Relaxed point defects in N5Mg3Ga3 (P2/m)

Each is one defect in a periodic cell, named by the atoms that it adds and removes. Nearby atoms may have rearranged, and its site needn't be the most stable one. Unless it was free, the lattice is the bulk crystal's, which may come from another functional.

N in place of one Ga atom (Ga23Mg24N41, charge +1, atomic moments summing to 0.7 μB), loosely relaxed in r2SCAN:
88
Lattice="5.7759 -6.5999 0.0004 5.7759 6.5999 0.0004 -1.9195 0 13.6431" pbc="T T T"
N 5.776 -3.313 0.023
N 8.665 -1.66 0.012
N 8.665 1.649 0.007
N 2.877 1.655 0.002
N 5.775 3.304 0.031
N 5.772 6.595 0.003
Mg 3.848 -0.008 0.86
Mg 6.732 -4.956 1.007
Mg 3.847 -3.315 0.974
Mg 6.735 -1.658 0.996
Mg 9.632 -0.004 0.968
Mg 6.739 1.648 0.998
Mg 3.848 3.308 0.986
Mg 6.734 4.947 1.003
N 3.854 -0.003 2.856
N 9.611 -0.002 3.042
N 3.847 -3.291 3.072
N 6.723 -1.636 3.123
N 6.725 1.629 3.124
N 3.849 3.286 3.09
N 6.765 -4.958 3.173
N 6.767 4.95 3.161
Ga 2.949 -1.594 3.426
Ga 5.686 -0.003 3.42
Ga 2.951 1.586 3.427
Ga 5.754 -3.295 3.577
Ga 8.661 -1.651 3.555
Ga -0.062 -0.011 3.578
Ga 8.664 1.651 3.555
Ga 5.765 3.291 3.58
N 3.136 -1.229 5.509
N 5.245 -0.005 5.512
N 3.13 1.215 5.515
N 5.728 -3.332 5.595
N 8.646 -1.683 5.559
Mg 1.056 -1.594 5.64
N -0.121 -0.007 5.593
N 3.881 -0.01 5.632
Mg 1.043 1.586 5.594
N 8.648 1.69 5.558
N 5.734 3.326 5.596
Mg 6.62 -1.58 5.762
Mg 6.622 1.572 5.766
Ga 3.879 -3.264 5.918
Ga 9.582 0.004 5.931
Ga 3.886 3.278 5.902
Ga 5.82 -3.329 7.734
Ga 0.036 -0.002 7.702
Ga 5.811 3.313 7.741
Mg 2.937 1.547 7.864
N 3.941 -3.275 7.98
Mg 8.652 -1.668 7.962
Mg 2.934 -1.573 7.965
N 6.668 -1.633 8.045
Ga 5.674 -0.007 7.991
N 9.726 -0.005 8.01
N 6.668 1.622 8.045
Mg 8.653 1.658 7.975
N 3.932 3.26 7.975
N 0.95 -1.653 8.054
N 0.958 1.64 8.058
N 3.922 0.001 8.356
Ga 3.883 -3.28 10.075
Ga 0.954 -1.656 10.103
Ga 6.727 -1.662 10.121
Ga 9.677 -0.009 10.052
Ga 0.967 1.643 10.097
Ga 6.727 1.65 10.123
Ga 3.871 3.26 10.068
Ga 3.857 0.005 10.238
N 2.902 -4.95 10.483
N 2.9 4.936 10.485
N 5.772 -3.306 10.584
N 2.865 -1.69 10.595
N 0.005 -0.004 10.586
N 5.823 -0.005 10.645
N 2.864 1.681 10.62
N 5.765 3.291 10.578
Mg 2.9 -4.952 12.628
Mg 2.899 4.939 12.63
Mg 5.779 -3.31 12.669
Mg 2.896 -1.691 12.654
Mg -0.02 -0.002 12.653
Mg 5.795 -0.006 12.691
Mg 2.895 1.684 12.669
Mg 5.773 3.298 12.665
N 0.957 -1.664 13.633
N 3.864 -0.006 13.625

N in place of one Ga atom (Ga23Mg24N41, charge -1, atomic moments summing to 0.7 μB), loosely relaxed in r2SCAN:
88
Lattice="5.7759 -6.5999 0.0004 5.7759 6.5999 0.0004 -1.9195 0 13.6431" pbc="T T T"
N 8.67 1.647 0.006
N 8.658 -1.66 0.054
N 2.883 -1.645 0.05
N 5.769 0.004 0.093
N 5.771 3.29 0.093
Mg 6.713 -4.952 0.721
Mg 3.868 -3.318 0.949
Mg 6.734 -1.666 1
Mg 9.645 0.013 0.951
Mg 6.758 1.648 1.037
Mg 6.734 4.962 0.998
Mg 3.804 0.028 1.13
Mg 3.799 3.264 1.136
N 1.888 1.687 2.652
N 3.864 -3.342 2.982
N 9.645 0.043 2.985
N 6.562 -4.942 3.137
N 6.815 -1.672 3.066
N 1.041 -1.627 3.062
N 6.828 1.65 3.102
N 4.017 -0.189 3.172
N 4.021 3.492 3.176
Ga 2.928 -1.732 3.528
Ga 8.705 -1.566 3.529
Ga 5.885 -0.012 3.537
Ga 5.888 3.313 3.539
Ga 8.742 1.65 3.577
Ga 5.631 -3.082 3.663
Ga -0.136 -0.214 3.662
Ga 3.802 0.117 5.189
Ga 3.803 3.185 5.191
N 5.695 -3.297 5.569
N 2.954 -1.66 5.557
N 8.731 -1.638 5.557
N -0.079 -0.001 5.568
N 5.686 0.006 5.594
N 8.75 1.65 5.554
N 5.688 3.295 5.594
N 2.903 1.651 5.702
Mg 0.98 -1.654 5.816
Mg 6.755 -1.645 5.812
Mg 6.774 1.65 5.781
Mg 0.969 1.651 5.855
Ga 3.851 -3.31 5.992
Ga 9.629 0.011 5.993
Ga 5.661 0.017 7.659
Mg 2.996 1.65 7.746
Ga 5.661 3.282 7.66
Mg 8.708 -1.747 7.791
Mg 2.933 -1.554 7.793
Ga 5.809 -3.279 7.939
Ga 0.033 -0.021 7.942
N 3.936 -3.276 8.051
N 0.933 -1.692 8.072
N 6.709 -1.608 8.073
N 9.712 -0.025 8.052
N 6.652 1.65 8.062
Mg 8.644 1.649 8.137
N 0.95 1.65 8.113
N 3.934 0.016 8.275
N 3.934 3.284 8.275
Ga 3.87 -3.245 10.115
Ga 0.981 -1.722 10.104
Ga 6.757 -1.58 10.105
Ga 9.644 -0.058 10.116
Ga 1.02 1.65 10.142
Ga 6.654 1.649 10.081
Ga 3.879 0.021 10.154
Ga 3.879 3.278 10.154
N 2.886 -4.951 10.457
N 5.793 -3.276 10.561
N 2.876 -1.657 10.64
N 0.017 -0.026 10.56
N 2.876 4.955 10.644
N 5.799 0.009 10.702
N 2.878 1.649 10.716
N 5.799 3.289 10.701
Mg 2.826 -4.951 12.548
Mg 5.834 -3.248 12.626
Mg 0.058 -0.055 12.625
Mg 2.874 -1.601 12.697
Mg 5.765 0.004 12.721
Mg 2.892 1.649 12.746
Mg 5.766 3.291 12.72
Mg 2.873 4.894 12.701
N 3.852 -3.298 13.591
N 9.628 -0.006 13.592
N 0.956 1.647 13.609

N in place of one Ga atom (Ga23Mg24N41, charge -3, atomic moments summing to 0.7 μB), loosely relaxed in r2SCAN:
88
Lattice="5.7759 -6.5999 0.0004 5.7759 6.5999 0.0004 -1.9195 0 13.6431" pbc="T T T"
N 5.784 -0.005 0.006
N 11.532 0.003 0.021
N 2.895 1.637 0.046
N 5.77 -3.303 0.062
N 8.664 -1.657 0.082
N 8.664 1.642 0.076
Mg 3.845 -3.285 0.978
Mg 6.719 -1.645 1.034
Mg 3.848 -0.012 0.992
Mg 6.721 1.65 1.006
Mg 3.866 3.286 0.996
Mg 6.703 4.972 0.984
Mg 6.713 -5.027 1.152
Mg 9.705 -0.035 1.17
N 1.495 -1.092 2.871
N 6.044 4.875 2.927
N 3.867 -3.266 3.022
N 3.986 0.1 3.032
N 3.739 3.274 3.023
N 6.657 -1.589 3.126
N 6.679 1.724 3.088
N 6.79 -4.773 3.156
N 9.334 0.045 3.186
Ga 5.749 -3.263 3.53
Ga 8.572 -1.7 3.498
Ga 2.868 1.641 3.513
Ga 8.577 1.769 3.52
Ga 3.182 -1.556 3.582
Ga 5.797 0.077 3.612
Ga 5.543 3.183 3.603
Mg 0.893 -1.508 5.081
Ga 9.771 0.014 5.153
Mg 0.881 1.562 5.249
N 8.715 -1.635 5.544
N 5.684 -3.302 5.617
N 2.916 -1.628 5.573
N 5.687 0.04 5.637
N 2.901 1.652 5.582
N 8.721 1.672 5.551
N 5.696 3.352 5.617
Mg 6.732 -1.638 5.685
N -0.078 -0.01 5.802
Mg 6.754 1.696 5.813
Ga 3.829 -3.282 5.931
Ga 3.813 3.304 5.917
Ga 3.821 0.032 5.97
Ga 5.828 -3.354 7.694
Ga -0.065 0.001 7.682
Ga 5.813 3.407 7.715
Mg 8.712 -1.544 7.76
Ga 5.811 0.009 7.791
Mg 8.731 1.581 7.807
Mg 2.82 -1.642 7.91
Mg 2.818 1.669 7.929
N 3.942 -3.288 8.047
N 3.929 3.324 8.034
N 6.712 -1.659 8.095
N 3.938 0.013 8.058
N 6.714 1.692 8.082
N 0.886 -1.606 8.244
N 0.874 1.637 8.225
N 9.719 0.007 8.301
Ga 3.874 -3.304 10.078
Ga 6.744 -1.672 10.115
Ga 3.885 0.007 10.1
Ga 6.749 1.684 10.111
Ga 3.868 3.329 10.069
Ga 0.92 -1.621 10.171
Ga 9.656 0.005 10.171
Ga 0.911 1.64 10.158
N 2.901 -1.638 10.57
N 5.798 0.009 10.619
N 2.895 1.656 10.554
N 2.867 4.929 10.647
N 2.872 -4.911 10.654
N 5.756 -3.284 10.686
N 5.755 3.293 10.651
N 0.005 0.011 10.758
Mg 2.914 -1.659 12.646
Mg 2.898 1.644 12.639
Mg 2.896 -4.963 12.72
Mg 5.752 -3.329 12.743
Mg -0.007 0.016 12.744
Mg 5.827 -0.008 12.714
Mg 5.772 3.291 12.688
Mg 2.871 4.956 12.691
N 0.985 -1.664 13.624
N 3.853 3.282 13.637

Mg in place of one N atom (Ga24Mg25N39, charge +1), loosely relaxed in r2SCAN:
88
Lattice="5.7759 -6.5999 0.0004 5.7759 6.5999 0.0004 -1.9195 0 13.6431" pbc="T T T"
N 8.657 -1.658 0.033
Mg 6.746 -4.923 0.878
Mg 3.85 -0.003 0.95
Mg 6.743 4.946 0.928
Mg 3.856 -3.303 0.962
Mg 6.665 -1.669 0.956
Mg 9.672 0.001 0.967
Mg 6.763 1.598 0.969
Mg 3.856 3.275 0.953
N 6.889 -4.758 2.88
N 3.873 -3.348 3.027
N 9.71 -0.077 3.032
N 3.841 0.02 3.019
N 3.94 3.372 3.035
N 6.793 4.859 2.977
N 6.615 -1.648 3.067
N 6.827 1.522 3.09
Ga 8.47 -1.614 3.308
Ga 5.927 3.149 3.335
Ga 2.927 -1.684 3.532
Ga 0.381 0.19 3.536
Ga 2.958 1.71 3.536
Ga 5.742 -3.331 3.574
Ga 5.696 -0.01 3.592
Ga 8.789 1.572 3.58
Mg 4.803 5.011 4.333
N 2.97 -1.65 5.528
N 8.809 -1.599 5.455
N 2.893 1.641 5.546
N 5.666 3.47 5.541
N 5.719 -3.347 5.608
N 5.698 0.034 5.61
N 8.755 1.636 5.584
Mg 6.799 -1.645 5.711
Mg 6.751 1.732 5.693
Mg 0.876 1.493 5.806
Mg 1.052 -1.489 5.922
Ga 3.824 0.003 5.945
Ga 3.837 -3.291 5.961
Ga 3.762 3.267 6.005
Ga 9.709 0.067 6.16
Ga 5.8 -3.295 7.734
Ga 5.802 0.022 7.704
Ga 5.772 3.341 7.759
Ga -0.113 0.019 7.866
N 3.953 0.011 8.046
N 3.918 3.309 8.045
N 3.949 -3.293 8.06
N 0.9 -1.614 8.103
N 6.672 -1.638 8.082
N 0.884 1.643 8.117
Mg 2.863 1.639 8.081
N 6.649 1.693 8.084
Mg 8.618 1.692 8.107
Mg 8.63 -1.653 8.182
Mg 2.901 -1.64 8.152
N 9.594 0.016 8.247
Ga 3.894 -3.299 10.121
Ga 0.916 -1.636 10.141
Ga 6.675 -1.64 10.116
Ga 3.905 0.016 10.098
Ga 0.918 1.663 10.137
Ga 6.679 1.67 10.119
Ga 3.877 3.296 10.135
Ga 9.604 0.017 10.213
N 2.841 -4.907 10.54
N 2.879 -1.633 10.478
N 2.878 1.648 10.499
N 2.845 4.924 10.544
N 5.766 -3.288 10.62
N -0.021 0.01 10.61
N 5.774 0.014 10.626
N 5.754 3.317 10.618
Mg 2.864 -4.933 12.626
Mg 2.884 -1.653 12.602
Mg 2.901 1.636 12.624
Mg 2.879 4.927 12.643
Mg 5.79 -3.281 12.662
Mg 0.019 -0.008 12.655
Mg 5.79 -0.016 12.686
Mg 5.785 3.281 12.678
N 3.842 -3.295 13.57
N 0.976 -1.656 13.603
N 3.851 -0.011 13.606
N 9.634 -0.002 13.573
N 0.983 1.648 13.582
N 6.751 1.636 13.638
N 3.86 3.275 13.629

Mg in place of one N atom (Ga24Mg25N39, charge +3), loosely relaxed in r2SCAN:
88
Lattice="5.7759 -6.5999 0.0004 5.7759 6.5999 0.0004 -1.9195 0 13.6431" pbc="T T T"
N 8.641 -1.635 0.02
N 0.018 0.043 0.361
Mg 6.743 1.622 0.945
Mg 6.843 4.787 0.925
Mg 6.873 -4.708 0.993
Mg 3.836 -3.283 0.955
Mg 6.673 -1.611 0.998
Mg 3.866 0.002 0.962
Mg 9.431 0.021 0.956
Mg 3.871 3.303 0.955
Ga 0.051 0.077 2.465
N 3.793 -3.316 3.02
N 9.675 -0.071 3.017
N 3.828 -0.004 3.019
N 6.801 1.539 3.027
N 3.86 3.311 3.001
N 6.676 4.957 3.008
N 6.732 -4.933 3.117
N 6.654 -1.669 3.109
Ga 8.522 -1.701 3.424
Ga 5.829 3.122 3.411
Ga 2.937 1.651 3.549
Ga 5.658 -3.297 3.573
Ga 2.844 -1.641 3.552
Ga 5.707 -0.001 3.596
Ga 8.716 1.601 3.594
Mg 4.977 5.19 4.362
Mg 0.835 1.46 5.404
N 5.689 3.448 5.37
N 2.915 -1.631 5.525
N 8.86 -1.599 5.497
N 5.697 -3.347 5.598
N 5.695 0.037 5.607
N 2.885 1.637 5.568
N 8.735 1.655 5.601
Mg 6.797 -1.645 5.667
Mg 6.711 1.757 5.83
Ga 3.827 -0.016 5.936
Ga 3.822 -3.253 5.953
Ga 3.889 3.248 5.972
Ga 9.822 0.127 6.074
Mg 1.057 -1.724 6.155
Ga 5.829 -3.335 7.674
Ga 5.801 -0.014 7.722
Mg 8.666 -1.633 7.872
Mg 2.833 1.641 7.856
N 3.95 0.028 8.049
Mg 8.658 1.681 7.956
N 3.909 3.299 8.042
N 3.975 -3.296 8.064
N 6.706 -1.664 8.057
N 9.695 0.014 8.116
N 6.693 1.65 8.097
N 0.926 -1.646 8.182
Mg 2.94 -1.641 8.231
Ga 0.008 0.026 8.193
N 0.905 1.655 8.189
Ga 5.753 3.284 8.289
Ga 3.937 -3.325 10.102
Ga 6.711 -1.652 10.068
Ga 9.593 -0.005 10.145
Ga 3.912 0.065 10.075
Ga 6.776 1.571 10.149
Ga 3.766 3.312 10.134
Ga 0.973 1.721 10.179
Ga 0.993 -1.623 10.272
N 2.929 -1.637 10.506
N 5.759 3.284 10.471
N 2.907 -4.944 10.609
N 5.79 -3.268 10.641
N -0.022 0.021 10.599
N 5.783 -0.013 10.595
N 2.889 1.654 10.583
N 2.858 4.968 10.608
Mg 2.925 -1.636 12.616
Mg 5.74 -0.02 12.627
Mg 2.896 1.645 12.648
Mg 5.78 3.251 12.578
Mg 2.905 -4.907 12.714
Mg 5.792 -3.228 12.655
Mg 0.018 0.048 12.713
Mg 2.856 4.937 12.699
N 0.969 -1.657 13.537
N 3.859 -3.261 13.638
N 3.845 0.005 13.618
N 0.981 1.684 13.619
N 6.731 1.652 13.58
N 3.868 3.291 13.597

Mg in place of one N atom (Ga24Mg25N39, charge +5), loosely relaxed in r2SCAN:
88
Lattice="5.7759 -6.5999 0.0004 5.7759 6.5999 0.0004 -1.9195 0 13.6431" pbc="T T T"
N 8.649 -1.632 0.025
N 0.029 0.052 0.353
Mg 3.845 -3.271 0.93
Mg 9.456 0.033 0.942
Mg 6.738 1.625 0.923
Mg 3.889 3.294 0.925
Mg 6.847 4.798 0.912
Mg 6.887 -4.701 0.991
Mg 6.658 -1.608 0.984
Mg 3.872 0.007 0.956
Ga 0.071 0.08 2.468
N 3.789 -3.304 2.983
N 9.692 -0.054 3.026
N 3.844 0.002 3.01
N 6.792 1.549 3.001
N 3.882 3.329 2.967
N 6.683 4.97 3.025
N 6.641 -1.673 3.104
N 6.749 -4.939 3.163
Ga 8.512 -1.702 3.293
Ga 5.843 3.137 3.378
Ga 5.635 -3.304 3.543
Ga 2.867 -1.629 3.537
Ga 8.704 1.628 3.523
Ga 2.99 1.663 3.532
Ga 5.714 0.009 3.579
Mg 4.906 5.144 4.316
N 8.855 -1.612 5.399
Mg 1.007 1.645 5.427
N 5.667 3.494 5.361
N 2.963 -1.624 5.507
N 8.687 1.701 5.509
N 5.67 -3.35 5.59
Mg 6.786 -1.679 5.606
N 5.737 0.032 5.608
N 2.983 1.662 5.558
Mg 6.671 1.785 5.834
Ga 3.864 -0.014 5.942
Ga 3.816 -3.271 5.985
Ga 3.892 3.288 6.038
Mg 1.177 -1.899 6.178
Ga 9.159 0.06 6.173
Ga 5.826 -3.327 7.669
Ga 5.829 -0.027 7.706
Mg 2.856 1.624 7.893
N 9.665 0 8.028
N 3.978 -3.281 8.065
N 6.711 -1.677 8.077
N 3.982 0.023 8.052
N 0.891 1.61 8.076
N 6.709 1.642 8.106
N 3.924 3.285 8.055
N 0.922 -1.65 8.16
Mg 8.658 -1.689 8.246
Mg 8.673 1.718 8.23
Mg 2.948 -1.622 8.256
Ga -0.027 -0.005 8.266
Ga 5.761 3.269 8.317
Ga 3.955 -3.286 10.13
Ga 6.658 -1.651 10.093
Ga 3.927 0.06 10.072
Ga 0.98 1.724 10.138
Ga 9.599 -0.002 10.239
Ga 6.746 1.556 10.184
Ga 3.802 3.266 10.204
Ga 1.012 -1.644 10.3
N 2.935 -1.632 10.502
N -0.022 0.017 10.529
N 5.77 3.278 10.479
N 2.911 -4.94 10.561
N 5.801 -3.291 10.635
N 5.776 -0.02 10.626
N 2.874 1.635 10.552
N 2.862 4.956 10.55
Mg 2.929 -1.621 12.616
Mg 2.893 1.63 12.634
Mg 5.793 3.253 12.589
Mg 2.914 -4.895 12.715
Mg 5.801 -3.234 12.663
Mg 5.741 -0.018 12.653
Mg 0.027 0.058 12.712
Mg 2.856 4.939 12.696
N 0.971 -1.649 13.505
N 3.868 -3.258 13.619
N 3.846 0.008 13.607
N 0.988 1.684 13.604
N 6.743 1.657 13.568
N 3.875 3.297 13.556

Mg in place of one N atom (Ga24Mg25N39, charge -1), loosely relaxed in r2SCAN:
88
Lattice="5.7759 -6.5999 0.0004 5.7759 6.5999 0.0004 -1.9195 0 13.6431" pbc="T T T"
N 5.747 0 0.034
N 11.507 0 0.018
Mg 6.613 -4.853 0.984
Mg 3.807 -3.297 0.97
Mg 6.711 -1.641 1.042
Mg 3.893 -0.001 1.033
Mg 9.578 0 0.965
Mg 6.712 1.641 1.042
Mg 3.807 3.297 0.971
Mg 6.613 4.853 0.983
Mg 1.842 0.001 2.705
N 3.904 -3.439 3
N 9.364 0 2.991
N 3.903 3.439 3.001
N 6.448 -5.059 3.111
N 6.774 -1.732 3.15
N 6.773 1.732 3.149
N 6.449 5.06 3.11
Ga 5.737 -3.344 3.542
Ga 3.55 -1.612 3.461
Ga 3.548 1.613 3.465
Ga 5.737 3.345 3.542
Ga 8.648 -1.677 3.578
Ga -0.448 -0.001 3.639
Ga 5.699 0 3.568
Ga 8.647 1.677 3.577
Mg 1.047 -1.605 5.319
Mg 1.047 1.605 5.319
N 3.031 -1.646 5.513
N 3.03 1.649 5.518
N 5.728 -3.356 5.615
Mg 6.753 -1.675 5.626
N 8.73 -1.65 5.595
N -0.109 0 5.635
Mg 6.753 1.675 5.626
N 8.73 1.652 5.594
N 5.729 3.356 5.614
N 5.759 0 5.694
Ga 3.864 -3.317 5.949
Ga 3.865 3.319 5.949
Ga 3.895 0 5.963
Ga 9.578 0.001 6.032
Ga 5.864 -3.348 7.68
Ga 0.084 0 7.671
Ga 5.861 0 7.732
Ga 5.864 3.348 7.68
N 3.993 -3.296 8.044
Mg 8.678 -1.66 8.032
Mg 2.902 -1.649 7.962
Mg 2.902 1.651 7.957
Mg 8.679 1.661 8.032
N 3.993 3.297 8.044
N 6.704 -1.675 8.126
N 3.984 0.001 8.059
N 9.76 0 8.074
N 6.705 1.676 8.126
N 0.94 -1.628 8.161
N 0.94 1.628 8.162
Ga 3.922 -3.287 10.073
Ga 6.716 -1.661 10.111
Ga 0.948 -1.639 10.133
Ga 3.909 0.001 10.072
Ga 9.704 0 10.095
Ga 0.948 1.639 10.132
Ga 6.716 1.662 10.11
Ga 3.921 3.288 10.073
N 2.907 -4.945 10.513
N 2.912 -1.646 10.542
N 2.912 1.647 10.544
N 2.906 4.946 10.514
N 5.788 -3.302 10.642
N 5.791 0 10.631
N 5.788 3.303 10.641
N 0.011 0 10.685
Mg 2.853 -4.944 12.613
Mg 2.868 -1.644 12.639
Mg 2.867 1.644 12.64
Mg 2.853 4.944 12.614
Mg 5.746 -3.283 12.672
Mg -0.029 0 12.736
Mg 5.741 0 12.679
Mg 5.745 3.283 12.671
N 3.811 -3.274 13.623
N 0.924 -1.658 13.639
N 6.709 -1.648 13.627
N 6.709 1.648 13.627
N 0.924 1.658 13.641
N 3.811 3.273 13.623

Mg in place of one N atom (Ga24Mg25N39, charge -3), loosely relaxed in r2SCAN:
88
Lattice="5.7759 -6.5999 0.0004 5.7759 6.5999 0.0004 -1.9195 0 13.6431" pbc="T T T"
N 5.731 -3.286 0.012
N 8.634 -1.653 0.017
N 11.509 0 0.009
N 8.634 1.653 0.017
N 5.731 3.287 0.012
Mg 3.915 0 0.939
Mg 6.634 -4.895 0.987
Mg 3.81 -3.287 0.967
Mg 6.678 -1.637 1.041
Mg 9.582 0 0.967
Mg 6.678 1.637 1.041
Mg 3.81 3.287 0.967
Mg 6.635 4.895 0.987
Mg 1.931 0.001 2.832
N 3.937 -3.431 2.997
N 9.373 0 2.992
N 3.937 3.432 2.997
N 6.467 -5.093 3.103
N 6.809 -1.804 3.145
Ga 5.503 0 3.112
N 6.809 1.804 3.145
N 6.468 5.093 3.103
Ga 5.776 -3.39 3.538
Ga 3.591 -1.624 3.459
Ga 3.591 1.625 3.46
Ga 5.776 3.391 3.538
Ga 8.663 -1.687 3.572
Ga -0.431 0 3.648
Ga 8.663 1.687 3.572
Mg 1.036 -1.611 5.429
Mg 6.709 -1.625 5.437
Mg 1.036 1.611 5.429
Mg 6.709 1.626 5.437
Ga 3.994 0 5.456
N 5.721 -3.339 5.616
N 8.71 -1.649 5.59
N -0.128 0 5.644
N 8.71 1.65 5.59
N 5.721 3.34 5.617
N 2.988 -1.67 5.669
N 2.988 1.671 5.669
N 5.793 0 5.878
Ga 3.854 -3.324 5.974
Ga 9.553 0 6.04
Ga 3.854 3.325 5.975
Ga 5.878 -3.306 7.69
Ga 0.072 0 7.71
Ga 5.878 3.307 7.69
Mg 2.938 -1.586 7.838
Ga 5.778 0 7.761
Mg 2.938 1.587 7.838
Mg 8.648 -1.665 8.028
Mg 8.648 1.666 8.028
N 3.992 -3.301 8.057
N 9.736 0 8.071
N 3.992 3.301 8.057
N 6.695 -1.672 8.213
N 0.947 -1.637 8.154
N 0.947 1.637 8.154
N 6.695 1.673 8.213
N 3.978 0 8.271
Ga 3.91 -3.272 10.061
Ga 0.958 -1.656 10.124
Ga 6.71 -1.653 10.146
Ga 9.691 0 10.108
Ga 0.958 1.657 10.124
Ga 6.711 1.654 10.146
Ga 3.91 3.273 10.062
Ga 3.9 0 10.154
N 2.919 -4.945 10.547
N 2.918 4.946 10.547
N 2.885 -1.681 10.597
N 2.885 1.682 10.597
N 5.772 -3.304 10.671
N 0.012 0 10.66
N 5.82 0.001 10.706
N 5.772 3.304 10.671
Mg 2.857 -4.94 12.623
Mg 2.875 -1.66 12.626
Mg 2.875 1.661 12.626
Mg 2.857 4.94 12.623
Mg 5.738 -3.285 12.687
Mg -0.028 0 12.701
Mg 5.756 0 12.697
Mg 5.738 3.286 12.687
N 3.849 0 13.518
N 0.917 -1.662 13.62
N 0.917 1.662 13.62

Mg in place of one N atom (Ga24Mg25N39, charge +2, atomic moments summing to 0.6 μB), loosely relaxed in r2SCAN:
88
Lattice="5.7759 -6.5999 0.0004 5.7759 6.5999 0.0004 -1.9195 0 13.6431" pbc="T T T"
N 8.66 -1.651 0.031
N 8.672 1.639 -0.001
N 5.781 3.281 0.002
Mg 6.757 -4.91 0.874
Mg 3.846 0.001 0.933
Mg 9.658 0.003 0.948
Mg 3.854 3.282 0.949
Mg 6.749 4.952 0.922
Mg 3.856 -3.296 0.962
Mg 6.672 -1.658 0.959
Mg 6.766 1.596 0.974
N 6.842 -4.781 2.922
N 3.848 -3.326 3.032
N 9.725 -0.066 3.027
N 3.828 0.019 3.005
N 3.919 3.359 3.037
N 6.738 4.911 3.018
N 6.627 -1.642 3.065
N 6.825 1.531 3.101
Ga 8.478 -1.627 3.339
Ga 5.896 3.143 3.33
Ga 0.224 0.182 3.368
Ga 2.9 -1.66 3.543
Ga 2.939 1.69 3.544
Ga 5.72 -3.303 3.579
Ga 5.684 -0.013 3.589
Ga 8.782 1.588 3.588
Mg 4.807 4.979 4.384
N 2.943 -1.641 5.531
N 8.808 -1.608 5.461
N 2.87 1.622 5.543
N 5.712 -3.336 5.603
N 5.684 0.031 5.603
N 8.765 1.633 5.596
N 5.659 3.447 5.552
Mg 6.798 -1.638 5.718
Mg 6.75 1.719 5.668
Mg 0.858 1.496 5.817
Ga 3.832 -3.275 5.947
Mg 1.037 -1.518 6.001
Ga 3.817 -0.001 5.954
Ga 3.749 3.243 6.005
Ga 9.781 0.069 6.131
Ga 5.8 -3.289 7.722
Ga 5.803 0.02 7.697
Ga 5.772 3.316 7.765
Mg 8.626 1.686 8.007
N 3.92 3.305 8.044
N 3.956 -3.298 8.059
N 0.915 -1.641 8.117
N 6.682 -1.636 8.072
Mg 8.643 -1.648 8.125
N 3.957 0.01 8.051
Mg 2.872 1.636 8.083
N 0.899 1.655 8.105
N 6.66 1.679 8.086
Mg 2.916 -1.645 8.159
Ga -0.049 0.014 8.223
N 9.638 0.018 8.16
Ga 3.904 -3.317 10.102
Ga 6.68 -1.633 10.101
Ga 3.916 0.016 10.101
Ga 6.692 1.654 10.109
Ga 3.89 3.305 10.122
Ga 0.964 -1.701 10.185
Ga 9.561 0.023 10.198
Ga 0.963 1.721 10.168
N 2.849 -4.915 10.54
N 2.903 -1.645 10.488
N -0.012 0.007 10.492
N 2.897 1.658 10.506
N 2.855 4.933 10.526
N 5.773 -3.275 10.621
N 5.781 0.01 10.623
N 5.76 3.296 10.625
Mg 2.866 -4.925 12.632
Mg 2.9 -1.65 12.61
Mg 0.018 0 12.613
Mg 2.915 1.641 12.632
Mg 2.879 4.93 12.641
Mg 5.786 -3.263 12.663
Mg 5.791 -0.011 12.679
Mg 5.782 3.271 12.684
N 3.867 -6.595 13.573
N 3.844 -3.289 13.582
N 0.971 -1.649 13.579
N 3.855 -0.006 13.608
N 0.979 1.653 13.561

Mg in place of one N atom (Ga24Mg25N39, charge +4, atomic moments summing to 0.4 μB), loosely relaxed in r2SCAN:
88
Lattice="5.7759 -6.5999 0.0004 5.7759 6.5999 0.0004 -1.9195 0 13.6431" pbc="T T T"
N 8.649 -1.633 0.013
N 0.027 0.045 0.348
Mg 3.845 -3.277 0.943
Mg 9.45 0.026 0.94
Mg 6.741 1.626 0.938
Mg 3.882 3.3 0.935
Mg 6.846 4.788 0.917
Mg 6.88 -4.703 0.99
Mg 6.668 -1.61 0.992
Mg 3.871 0.004 0.964
Ga 0.063 0.082 2.455
N 3.798 -3.306 3.001
N 9.689 -0.06 3.013
N 3.839 0 3.021
N 6.798 1.553 3.018
N 3.872 3.316 2.976
N 6.679 4.968 3.016
N 6.742 -4.931 3.13
N 6.656 -1.667 3.105
Ga 8.531 -1.702 3.355
Ga 5.827 3.137 3.401
Ga 2.856 -1.636 3.542
Ga 8.714 1.619 3.547
Ga 2.962 1.661 3.535
Ga 5.654 -3.293 3.56
Ga 5.718 0.006 3.587
Mg 4.963 5.205 4.363
N 8.858 -1.609 5.428
Mg 0.9 1.52 5.391
N 5.676 3.47 5.371
N 2.945 -1.634 5.518
N 8.714 1.681 5.544
N 5.693 -3.356 5.598
N 5.717 0.035 5.608
N 2.919 1.651 5.562
Mg 6.803 -1.661 5.655
Mg 6.7 1.771 5.832
Ga 3.845 -0.012 5.922
Ga 3.826 -3.267 5.97
Ga 3.883 3.274 5.999
Ga 9.452 0.075 6.137
Mg 1.115 -1.794 6.156
Ga 5.832 -3.335 7.67
Ga 5.809 -0.019 7.704
Mg 2.837 1.63 7.85
N 3.961 0.029 8.047
N 3.915 3.285 8.043
N 3.98 -3.289 8.065
N 6.698 -1.669 8.068
N 9.683 0.005 8.08
N 6.697 1.644 8.102
Mg 8.661 1.705 8.145
Mg 8.653 -1.672 8.158
N 0.924 -1.649 8.17
Mg 2.947 -1.631 8.225
Ga -0.002 0.011 8.22
N 0.897 1.635 8.156
Ga 5.755 3.276 8.285
Ga 3.947 -3.298 10.118
Ga 6.665 -1.651 10.085
Ga 3.91 0.062 10.068
Ga 9.608 -0.001 10.202
Ga 6.747 1.563 10.168
Ga 0.975 1.72 10.17
Ga 3.793 3.271 10.169
Ga 1.001 -1.634 10.276
N 2.929 -1.635 10.503
N 5.765 3.281 10.475
N 2.859 4.957 10.547
N 2.904 -4.942 10.568
N 5.792 -3.281 10.644
N -0.021 0.016 10.58
N 5.769 -0.016 10.614
N 2.879 1.641 10.579
Mg 2.928 -1.626 12.617
Mg 5.738 -0.017 12.642
Mg 2.895 1.633 12.648
Mg 5.789 3.254 12.585
Mg 2.909 -4.898 12.708
Mg 5.797 -3.231 12.661
Mg 0.027 0.049 12.719
Mg 2.857 4.932 12.682
N 0.975 -1.655 13.528
N 3.865 -3.259 13.625
N 3.848 0.007 13.619
N 0.985 1.684 13.613
N 6.739 1.655 13.572
N 3.873 3.295 13.57
